Relaxed structures from a DFT study of gaseous MoCl(OMe); name: chloro(methoxo)molybdenum

They can include metastable forms and fragments. An ion may have rearranged or come apart. Learned potentials proposed many of the starting structures.

The neutral form of MoCl(OMe) (1 C, 1 Cl, 3 H, 1 Mo and 1 O atoms, quintet), relaxed in ωB97X-D3(BJ):
7
pbc="F F F"
Mo 0.711 -0.841 -1.599
Cl 2.085 -2.653 -1.325
C -0.549 0.727 0.632
O -0.623 -0.02 -0.564
H -0.763 0.08 1.489
H 0.438 1.184 0.771
H -1.299 1.522 0.597

The cation of MoCl(OMe) (1 C, 1 Cl, 3 H, 1 Mo and 1 O atoms, charge +1, quartet), relaxed in ωB97X-D3(BJ):
7
pbc="F F F"
Mo 0.724 -0.942 -1.587
Cl 1.87 -2.798 -1.406
C -0.544 0.777 0.681
O -0.109 0.258 -0.595
H -0.317 0.044 1.455
H -0.007 1.709 0.848
H -1.616 0.953 0.604

The anion of MoCl(OMe) (1 C, 1 Cl, 3 H, 1 Mo and 1 O atoms, charge -1, sextet), relaxed in ωB97X-D3(BJ):
7
pbc="F F F"
Mo -0.445 0.54 -1.725
Cl -0.96 1.857 -3.744
C 0.286 -0.47 1.113
O -0.058 -0.769 -0.189
H 0.431 -1.391 1.709
H 1.23 0.106 1.194
H -0.484 0.127 1.642
